Relaxed structures from a DFT study of a free-standing (0001) film of 7 cation layers cut from wurtzite (P63mc) AlN; 2×2 cell, with 3 × (OH⁻ added on the positive face and H⁺ added on the negative face) per 33 Å² cell

They can include metastable forms, forms that only their symmetry keeps from distorting, and reference structures, such as a clean host or a free molecule. Many lattices were held, and may come from another functional. Learned potentials proposed many of the starting structures, and made any amorphous part.

A film (28 Al, 6 H, 28 N and 3 O atoms), relaxed in r2SCAN+rVV10:
65
Lattice="6.2034 0 0 3.1017 5.3723 0 0 0 32.8" pbc="T T F"
H 1.532 0.901 6.992
H 4.658 0.901 6.993
H 6.197 3.567 6.993
N 1.545 0.894 8.015
N 4.645 0.894 8.016
N 3.095 3.581 8.035
N 6.197 3.581 8.016
Al 6.197 1.789 8.617
Al 3.095 1.857 8.582
Al 4.588 4.442 8.582
Al 7.806 4.442 8.583
N 3.095 1.774 10.472
N 6.197 1.789 10.473
N 4.659 4.484 10.473
N 7.735 4.483 10.474
Al 1.554 0.889 11.102
Al 4.637 0.89 11.101
Al 3.096 3.58 11.059
Al 6.197 3.59 11.101
N 1.544 0.894 12.978
N 4.647 0.896 12.976
N 3.096 3.579 12.955
N 6.196 3.578 12.975
Al 3.095 1.793 13.589
Al 6.198 1.79 13.592
Al 4.642 4.473 13.586
Al 7.752 4.473 13.58
N 3.095 1.789 15.474
N 6.197 1.79 15.469
N 4.644 4.473 15.469
N 7.749 4.474 15.458
Al 1.54 0.891 16.086
Al 4.65 0.888 16.08
Al 3.09 3.584 16.087
Al 6.201 3.582 16.08
N 1.538 0.888 17.969
N 4.656 0.885 17.959
N 3.084 3.585 17.97
N 6.205 3.584 17.957
Al 3.105 1.782 18.544
Al 6.19 1.802 18.587
Al 4.653 4.46 18.574
Al 7.736 4.479 18.615
N 3.117 1.775 20.401
N 4.651 4.443 20.448
N 6.194 1.816 20.465
N 7.738 4.485 20.531
Al 1.557 0.89 20.963
Al 3.094 3.543 20.999
Al 4.655 0.928 21.111
Al 6.188 3.581 21.215
N 1.598 0.86 22.761
O 3.179 3.427 22.793
O 4.648 1.117 22.905
N 6.093 3.6 23.148
Al 4.461 4.544 23.464
Al 2.972 1.71 23.685
Al 6.442 1.718 23.747
Al 7.654 4.329 24.19
O 1.674 2.597 24.741
N 3.148 5.268 24.704
N 3.484 0.369 25.123
H 2.641 0.163 25.659
H 3.258 5.235 25.716
H 4.1 0.805 25.808

A film (28 Al, 6 H, 28 N and 3 O atoms), relaxed in r2SCAN+rVV10:
65
Lattice="6.2034 0 0 3.1017 5.3723 0 0 0 32.9" pbc="T T F"
H 1.535 0.92 7.02
H 4.657 0.921 7.02
H 6.197 3.589 7.02
N 1.546 0.913 8.043
N 4.646 0.914 8.043
N 6.198 3.602 8.043
N 3.096 3.6 8.065
Al 6.198 1.81 8.642
Al 3.096 1.876 8.612
Al 4.589 4.462 8.611
Al 7.806 4.463 8.611
N 3.096 1.794 10.502
N 6.198 1.811 10.499
N 4.661 4.504 10.502
N 7.734 4.505 10.501
Al 1.553 0.91 11.129
Al 4.639 0.91 11.129
Al 3.096 3.601 11.086
Al 6.198 3.611 11.13
N 1.542 0.917 13.004
N 4.649 0.918 13.003
N 3.095 3.603 12.981
N 6.198 3.6 13.005
Al 3.095 1.817 13.607
Al 6.197 1.812 13.623
Al 4.642 4.495 13.61
Al 7.752 4.497 13.612
N 3.095 1.816 15.483
N 6.196 1.815 15.503
N 4.644 4.499 15.489
N 7.749 4.502 15.493
Al 1.551 0.917 16.103
Al 4.638 0.922 16.11
Al 3.095 3.602 16.106
Al 6.196 3.611 16.11
N 1.556 0.915 17.98
N 4.633 0.929 17.992
N 3.093 3.599 17.983
N 6.197 3.616 17.992
Al 3.083 1.824 18.637
Al 6.207 1.811 18.561
Al 4.63 4.501 18.61
Al 7.761 4.507 18.599
N 6.221 1.805 20.416
N 4.621 4.49 20.487
N 7.773 4.521 20.474
N 3.077 1.82 20.552
Al 4.678 0.951 21.019
Al 6.205 3.595 20.985
Al 1.515 0.894 21.128
Al 3.085 3.614 21.237
O 4.828 0.955 22.814
N 6.253 3.555 22.784
O 1.337 0.79 22.924
N 3.021 3.68 23.158
Al 7.578 4.65 23.45
Al 6.235 1.955 23.725
Al 4.844 4.358 23.757
Al 3.177 1.92 24.207
O 3.214 0.052 24.571
N 4.793 2.667 24.884
N 1.47 2.128 25.156
H 7.497 2.966 25.708
H 1.425 1.369 25.836
H 4.984 2.655 25.88
